Relaxed structures: Fm-3m Rh(110) on Pm-3m VRh3(110)

2 cells of Rh(110) on 1 of VRh3(110), with [001] along [001]; the film is strained by −0.7% and −0.7% in the plane and +0.7% along its normal. The learned potential PET-MAD placed the film on the substrate, for up to three pairs of terminations. DFT then relaxed up to 6 Å on each side of the interface, with the rest of the substrate held and the rest of the film rigid, and the same atoms of each slab alone.

The interface (33 Rh and 5 V atoms), relaxed in r2SCAN+rVV10:
38
Lattice="3.7693 0 0 0 5.3306 0 0 0 38.4" pbc="T T F"
Rh 1.885 1.286 7.298
Rh 1.888 4.041 7.298
V 0.004 0.002 8.456
Rh 0.001 2.666 8.581
Rh 1.885 1.337 9.876
Rh 1.883 3.992 9.879
Rh 0.001 0 11.211
V 0.003 2.667 11.156
Rh 1.885 1.333 12.508
Rh 1.885 3.998 12.508
V 0 0 13.841
Rh 0 2.665 13.841
Rh 1.885 1.332 15.172
Rh 1.884 3.999 15.172
Rh 0 0.001 16.488
V 0.001 2.665 16.505
Rh 1.885 1.336 17.823
Rh 1.885 3.998 17.824
Rh 0 2.667 19.117
V 0.001 0 19.183
Rh 1.885 1.31 20.455
Rh 1.885 4.023 20.455
Rh 0.001 0.002 21.802
Rh 0.001 2.667 21.873
Rh 1.885 1.333 23.156
Rh 1.885 4 23.156
Rh 0.001 0.002 24.533
Rh 0.001 2.667 24.519
Rh 1.885 1.334 25.878
Rh 1.885 3.999 25.878
Rh 0.001 0.001 27.176
Rh 0.001 2.666 27.176
Rh 1.888 1.334 28.551
Rh 1.888 3.999 28.551
Rh 0.004 2.664 29.915
Rh 0.004 5.329 29.915
Rh 1.889 1.33 31.13
Rh 1.889 3.995 31.13

The slab of Pm-3m VRh3(110) alone (15 Rh and 5 V atoms), relaxed in r2SCAN+rVV10:
20
Lattice="3.7693 0 0 0 5.3306 0 0 0 25.6" pbc="T T F"
Rh 1.885 1.286 6.92
Rh 1.888 4.041 6.92
V 0.004 0.002 8.077
Rh 0.001 2.666 8.202
Rh 1.885 1.337 9.498
Rh 1.883 3.992 9.5
Rh 0.001 0 10.833
V 0.003 2.667 10.778
Rh 1.885 1.333 12.13
Rh 1.885 3.998 12.13
V 0 0 13.463
Rh 0 2.665 13.463
Rh 1.884 1.332 14.801
Rh 1.884 3.998 14.801
Rh 0 0 16.144
V 0.001 2.666 16.127
Rh 1.884 1.319 17.557
Rh 1.884 4.011 17.557
V 0 0 18.52
Rh 3.769 2.666 18.687

The strained slab of Fm-3m Rh(110) alone (18 Rh atoms), relaxed in r2SCAN+rVV10:
18
Lattice="3.7693 0 0 0 5.3306 0 0 0 24" pbc="T T F"
Rh 1.886 1.336 6.736
Rh 1.886 4.001 6.736
Rh 0.001 0.003 7.963
Rh 0.001 2.669 7.963
Rh 1.886 1.336 9.318
Rh 1.886 4.002 9.318
Rh 0.001 0.004 10.678
Rh 0.001 2.669 10.678
Rh 1.885 1.337 12.011
Rh 1.885 4.002 12.011
Rh 0.001 0.004 13.309
Rh 0.001 2.669 13.309
Rh 1.888 1.337 14.684
Rh 1.888 4.002 14.684
Rh 0.004 0.001 16.048
Rh 0.004 2.666 16.048
Rh 1.889 1.333 17.263
Rh 1.889 3.998 17.263

The interface (33 Rh and 5 V atoms), relaxed in r2SCAN+rVV10:
38
Lattice="3.7693 0 0 0 5.3306 0 0 0 38.4" pbc="T T F"
Rh 0 5.327 7.287
V 0 2.665 7.434
Rh 1.885 1.345 8.448
Rh 1.884 3.982 8.449
V 0 0.002 9.837
Rh 3.769 2.664 9.85
Rh 1.884 1.328 11.17
Rh 1.884 4.001 11.171
Rh 0 0 12.502
V 0 2.665 12.502
Rh 1.885 1.333 13.835
Rh 1.885 3.998 13.835
Rh 0 2.666 15.132
V 0 5.33 15.18
Rh 1.885 1.331 16.475
Rh 1.885 4.002 16.474
Rh 0 0.001 17.797
V 0.001 2.665 17.88
Rh 1.885 1.356 19.114
Rh 1.885 3.976 19.114
Rh 0.001 0.001 20.533
Rh 0 2.666 20.452
Rh 1.885 1.333 21.842
Rh 1.886 3.998 21.842
Rh 0.001 0 23.184
Rh 0.001 2.666 23.191
Rh 1.885 1.331 24.535
Rh 1.886 4.001 24.535
Rh 0.001 0 25.89
Rh 0.001 2.666 25.89
Rh 1.886 1.333 27.188
Rh 1.886 3.998 27.188
Rh 0.003 0 28.563
Rh 0.003 2.666 28.563
Rh 1.888 1.33 29.927
Rh 1.888 3.995 29.927
Rh 0.005 2.662 31.142
Rh 0.005 5.327 31.142

The slab of Pm-3m VRh3(110) alone (15 Rh and 5 V atoms), relaxed in r2SCAN+rVV10:
20
Lattice="3.7693 0 0 0 5.3306 0 0 0 25.6" pbc="T T F"
Rh 0 5.327 6.921
V 0 2.665 7.068
Rh 1.885 1.345 8.082
Rh 1.884 3.982 8.083
V 0 0.002 9.471
Rh 3.769 2.664 9.484
Rh 1.884 1.328 10.803
Rh 1.884 4.001 10.805
Rh 0 0 12.136
V 0 2.665 12.136
Rh 1.885 1.333 13.469
Rh 1.885 3.998 13.469
V 0.001 0 14.812
Rh 0 2.665 14.774
Rh 1.884 1.328 16.101
Rh 1.884 4.004 16.101
Rh 0 0 17.4
V 0.003 2.666 17.509
Rh 1.885 1.382 18.691
Rh 1.885 3.949 18.691
